Relaxed surfaces of GdNiO3 (Pnma)

Miller indices refer to the conventional cell with roughly a = 5.5 Å, b = 7.5 Å, c = 5.2 Å. A slab's termination, or an adsorbate's site, needn't be the most stable one. Unless it was free, the lattice is the bulk crystal's, which may come from another functional.

A (010) slab (8 Gd, 8 Ni and 24 O atoms, net moment 64 μB), relaxed in r2SCAN with the first 20 atoms held:
40
Lattice="5.2482 0 0 0 5.4658 0 0 0 28.8151" pbc="T T F"
O 3.679 1.197 6.611
O 4.193 3.93 6.611
Ni 5.173 0.126 6.82
Ni 2.699 2.859 6.82
O 1.151 1.579 7.131
O 1.473 4.312 7.131
Gd 2.533 0.313 8.534
Gd 0.091 3.046 8.534
O 3.063 2.643 8.721
O 4.809 5.376 8.721
O 1.061 1.624 10.181
O 1.563 4.356 10.181
Ni 0 0 10.523
Ni 2.624 2.733 10.523
O 3.685 1.109 10.866
O 4.187 3.842 10.866
O 0.463 0.114 12.394
Gd 5.169 2.39 12.394
O 2.161 2.847 12.394
Gd 2.703 5.123 12.394
O 3.676 1.095 13.944
O 4.196 3.828 13.944
Ni 5.244 0.002 14.267
Ni 2.629 2.735 14.267
O 1.063 1.631 14.632
O 1.561 4.364 14.632
Gd 2.555 0.366 16.106
O 3.086 2.623 16.141
Gd 0.069 3.099 16.106
O 4.787 5.356 16.141
O 1.024 1.675 17.756
O 1.6 4.407 17.756
Ni 2.649 2.732 18.063
Ni 5.223 5.465 18.063
O 3.655 1.087 18.407
O 4.218 3.82 18.407
Gd 0.099 2.372 19.689
Gd 2.525 5.105 19.689
O 0.37 0.153 20.103
O 2.254 2.886 20.103

A (010) slab with H2O added as an adsorbate (16 Gd, 2 H, 16 Ni and 49 O atoms, net moment 128 μB), relaxed in r2SCAN with the first 40 atoms held:
83
Lattice="5.2482 5.4658 0 -5.2482 5.4658 0 0 0 28.8151" pbc="T T F"
O -1.055 3.93 6.611
O -1.569 6.663 6.611
O 3.679 6.663 6.611
O -1.055 9.396 6.611
Ni -0.075 0.126 6.82
Ni -2.549 2.859 6.82
Ni 2.699 2.859 6.82
Ni -0.075 5.592 6.82
O 1.151 1.579 7.131
O -3.775 4.312 7.131
O 1.473 4.312 7.131
O 1.151 7.045 7.131
Gd 0.091 3.046 8.534
Gd -2.715 5.779 8.534
Gd 2.533 5.779 8.534
Gd 0.091 8.512 8.534
O -2.185 2.643 8.721
O -0.439 5.376 8.721
O 4.809 5.376 8.721
O -2.185 8.109 8.721
O 1.061 1.624 10.181
O -3.685 4.356 10.181
O 1.563 4.356 10.181
O 1.061 7.089 10.181
Ni 0 0 10.523
Ni -2.624 2.733 10.523
Ni 2.624 2.733 10.523
Ni 0 5.466 10.523
O -1.061 3.842 10.866
O -1.563 6.575 10.866
O 3.685 6.575 10.866
O -1.061 9.308 10.866
Gd -0.079 2.39 12.394
O 2.161 2.847 12.394
Gd -2.545 5.123 12.394
Gd 2.703 5.123 12.394
O -4.785 5.579 12.394
O 0.463 5.579 12.394
Gd -0.079 7.856 12.394
O 2.161 8.312 12.394
O -1.561 6.543 13.943
O 3.693 6.556 13.938
O -1.051 9.295 13.932
O -1.036 3.849 13.953
Ni -2.625 2.733 14.273
Ni 2.628 2.739 14.264
Ni -0.002 5.472 14.258
Ni 5.234 5.466 14.269
O 1.058 1.623 14.639
O -3.715 4.374 14.648
O 1.55 4.386 14.623
O 1.039 7.084 14.628
Gd 0.056 3.104 16.092
O 4.723 5.333 16.121
O -0.434 5.377 16.117
Gd -2.673 5.829 16.091
Gd 2.512 5.832 16.123
O -2.161 8.09 16.147
Gd 0.069 8.553 16.127
O -2.173 2.617 16.176
O 0.95 1.645 17.749
O 1.607 4.396 17.761
O -3.664 4.487 17.78
O 1.048 7.144 17.763
Ni 5.214 5.48 18.026
Ni -2.602 8.195 18.029
Ni -2.608 2.736 18.088
Ni 0.026 5.495 18.055
O -1.047 3.883 18.344
O -1.531 6.599 18.362
O -0.967 9.334 18.456
O 3.703 6.516 18.56
Gd 0.024 2.477 19.668
Gd -2.589 5.181 19.67
Gd 2.575 4.966 19.817
Gd 0.097 7.845 19.802
O 2.173 2.766 19.946
O 0.353 5.558 20.143
O 2.274 8.437 20.082
O -4.647 5.825 20.431
H 0.05 10.617 20.915
O -0.955 9.463 21.334
H -1.092 9.318 22.272

A (010) slab with H2O added as an adsorbate (16 Gd, 2 H, 16 Ni and 49 O atoms, net moment 128 μB), relaxed in r2SCAN with the first 40 atoms held:
83
Lattice="5.2482 5.4658 0 -5.2482 5.4658 0 0 0 28.8151" pbc="T T F"
O 2.25 2.873 6.195
O -4.874 5.606 6.195
O 0.374 5.606 6.195
O 2.25 8.338 6.195
Gd 0.1 2.353 6.61
Gd -2.725 5.086 6.61
Gd 2.524 5.086 6.61
Gd 0.1 7.819 6.61
O -1.023 3.802 7.9
O -1.601 6.535 7.9
O 3.647 6.535 7.9
O -1.023 9.268 7.9
Ni -2.597 2.716 8.245
Ni -0.028 5.449 8.245
Ni 5.221 5.449 8.245
Ni -2.597 8.182 8.245
O 1.022 1.656 8.551
O -3.647 4.389 8.551
O 1.602 4.389 8.551
O 1.022 7.122 8.551
O -2.161 2.619 10.181
Gd 0.079 3.076 10.181
O -0.463 5.352 10.181
O 4.785 5.352 10.181
Gd -2.703 5.809 10.181
Gd 2.545 5.809 10.181
O -2.161 8.085 10.181
Gd 0.079 8.542 10.181
O 1.061 1.624 11.708
O -3.685 4.356 11.708
O 1.563 4.356 11.708
O 1.061 7.089 11.708
Ni 0 0 12.051
Ni -2.624 2.733 12.051
Ni 2.624 2.733 12.051
Ni 0 5.466 12.051
O -1.061 3.842 12.394
O -1.563 6.575 12.394
O 3.685 6.575 12.394
O -1.061 9.308 12.394
Gd -0.071 2.395 13.946
O 2.172 2.836 13.896
Gd 2.706 5.123 13.949
O -4.777 5.577 13.911
O 0.47 5.582 13.909
O 2.156 8.314 13.906
Gd -2.54 5.132 13.953
Gd -0.083 7.865 13.952
O -1.073 3.866 15.418
O -1.528 6.586 15.435
O 3.716 6.587 15.416
O -1.071 9.336 15.431
Ni 0.01 5.458 15.775
Ni -2.633 8.186 15.792
Ni 2.615 8.186 15.774
Ni 0.012 10.917 15.777
O 1.054 1.586 16.106
O -3.69 4.342 16.11
O 1.546 4.35 16.098
O 1.057 7.063 16.11
O -2.183 2.622 17.575
O -0.441 5.365 17.572
O 4.812 5.35 17.574
O -2.213 8.113 17.653
Gd 0.091 3.027 17.753
Gd -2.71 5.75 17.78
Gd 2.541 5.754 17.76
Gd 0.077 8.482 17.783
O 1.465 4.298 19.147
O 1.144 1.552 19.15
O -3.775 4.282 19.168
O 1.16 7.021 19.169
Ni -0.074 0.104 19.47
Ni -2.545 2.82 19.466
Ni 2.672 2.815 19.503
Ni -0.057 5.544 19.469
O -1.049 3.893 19.681
O -1.566 6.598 19.732
O 3.676 6.633 19.695
O -1.04 9.375 19.704
O 2.62 2.78 21.475
H -2.173 7.38 21.491
H -1.908 8.894 21.578

A (010) slab with NH3 added as an adsorbate (16 Gd, 3 H, 1 N, 16 Ni and 48 O atoms, net moment 128 μB), relaxed in r2SCAN with the first 40 atoms held:
84
Lattice="5.2482 5.4658 0 -5.2482 5.4658 0 0 0 28.8151" pbc="T T F"
O 2.25 2.873 6.195
O -4.874 5.606 6.195
O 0.374 5.606 6.195
O 2.25 8.338 6.195
Gd 0.1 2.353 6.61
Gd -2.725 5.086 6.61
Gd 2.524 5.086 6.61
Gd 0.1 7.819 6.61
O -1.023 3.802 7.9
O -1.601 6.535 7.9
O 3.647 6.535 7.9
O -1.023 9.268 7.9
Ni -2.597 2.716 8.245
Ni -0.028 5.449 8.245
Ni 5.221 5.449 8.245
Ni -2.597 8.182 8.245
O 1.022 1.656 8.551
O -3.647 4.389 8.551
O 1.602 4.389 8.551
O 1.022 7.122 8.551
O -2.161 2.619 10.181
Gd 0.079 3.076 10.181
O -0.463 5.352 10.181
O 4.785 5.352 10.181
Gd -2.703 5.809 10.181
Gd 2.545 5.809 10.181
O -2.161 8.085 10.181
Gd 0.079 8.542 10.181
O 1.061 1.624 11.708
O -3.685 4.356 11.708
O 1.563 4.356 11.708
O 1.061 7.089 11.708
Ni 0 0 12.051
Ni -2.624 2.733 12.051
Ni 2.624 2.733 12.051
Ni 0 5.466 12.051
O -1.061 3.842 12.394
O -1.563 6.575 12.394
O 3.685 6.575 12.394
O -1.061 9.308 12.394
O 2.157 2.844 13.905
O -4.798 5.565 13.906
O 0.471 5.577 13.903
O 2.153 8.311 13.903
Gd -0.085 2.392 13.957
Gd -2.548 5.129 13.956
Gd 2.717 5.129 13.962
Gd -0.088 7.862 13.959
O -1.085 3.854 15.428
O -1.551 6.59 15.433
O 3.698 6.599 15.439
O -1.084 9.31 15.453
Ni 2.598 2.72 15.774
Ni 0.032 5.446 15.77
Ni -5.218 5.456 15.791
Ni 2.598 8.183 15.771
O 1.041 1.653 16.077
O -3.648 4.357 16.086
O 1.608 4.365 16.084
O 1.035 7.102 16.079
O -2.245 2.63 17.558
O -0.373 5.36 17.561
O 4.871 5.401 17.634
O -2.236 8.087 17.559
Gd 0.026 2.871 17.823
Gd -2.637 5.609 17.809
Gd 2.599 5.614 17.832
Gd 0.029 8.332 17.81
O 1.378 1.444 19.175
O -3.989 4.173 19.169
O 1.254 4.177 19.196
O 1.367 6.912 19.196
Ni 2.671 2.867 19.449
Ni -0.025 0.112 19.477
Ni -2.583 2.868 19.452
Ni -0.04 5.601 19.455
O -1.093 1.736 19.602
O 3.704 4.449 19.633
O -1.528 4.453 19.615
O -1.098 7.176 19.605
N -4.996 5.629 21.363
H -4.006 5.51 21.55
H -0.077 1.079 21.652
H -0.302 10.355 21.777

A (010) slab (16 Gd, 16 Ni and 48 O atoms, net moment 128 μB), relaxed in r2SCAN with the first 40 atoms held:
80
Lattice="5.2482 5.4658 0 -5.2482 5.4658 0 0 0 28.8151" pbc="T T F"
O 2.25 2.873 6.195
O -4.874 5.606 6.195
O 0.374 5.606 6.195
O 2.25 8.338 6.195
Gd 0.1 2.353 6.61
Gd -2.725 5.086 6.61
Gd 2.524 5.086 6.61
Gd 0.1 7.819 6.61
O -1.023 3.802 7.9
O -1.601 6.535 7.9
O 3.647 6.535 7.9
O -1.023 9.268 7.9
Ni -2.597 2.716 8.245
Ni -0.028 5.449 8.245
Ni 5.221 5.449 8.245
Ni -2.597 8.182 8.245
O 1.022 1.656 8.551
O -3.647 4.389 8.551
O 1.602 4.389 8.551
O 1.022 7.122 8.551
O -2.161 2.619 10.181
Gd 0.079 3.076 10.181
O -0.463 5.352 10.181
O 4.785 5.352 10.181
Gd -2.703 5.809 10.181
Gd 2.545 5.809 10.181
O -2.161 8.085 10.181
Gd 0.079 8.542 10.181
O 1.061 1.624 11.708
O -3.685 4.356 11.708
O 1.563 4.356 11.708
O 1.061 7.089 11.708
Ni 0 0 12.051
Ni -2.624 2.733 12.051
Ni 2.624 2.733 12.051
Ni 0 5.466 12.051
O -1.061 3.842 12.394
O -1.563 6.575 12.394
O 3.685 6.575 12.394
O -1.061 9.308 12.394
O 2.158 2.843 13.904
O -4.784 5.575 13.906
O 0.464 5.576 13.905
O 2.157 8.309 13.904
Gd -0.088 2.395 13.966
Gd -2.537 5.129 13.967
Gd 2.711 5.129 13.966
Gd -0.088 7.861 13.966
O -1.08 3.855 15.439
O -1.547 6.591 15.441
O 3.701 6.591 15.44
O -1.08 9.321 15.441
Ni 2.588 2.718 15.78
Ni 0.036 5.45 15.78
Ni -5.212 5.45 15.78
Ni 2.588 8.184 15.78
O 1.012 1.654 16.076
O -3.633 4.383 16.078
O 1.615 4.383 16.076
O 1.012 7.119 16.078
O -2.272 2.618 17.564
O -0.351 5.348 17.565
O 4.897 5.355 17.565
O -2.273 8.086 17.564
Gd 0.002 2.873 17.86
Gd -2.625 5.609 17.865
Gd 2.622 5.607 17.861
Gd 0.001 8.34 17.86
O 1.343 1.442 19.215
O -3.97 4.174 19.212
O 1.279 4.174 19.213
O 1.344 6.906 19.213
Ni -0.021 0.102 19.482
O -1.155 1.628 19.537
Ni -2.605 2.836 19.482
Ni 2.643 2.837 19.483
O -1.472 4.36 19.544
O 3.775 4.362 19.544
Ni -0.02 5.568 19.482
O -1.157 7.09 19.533
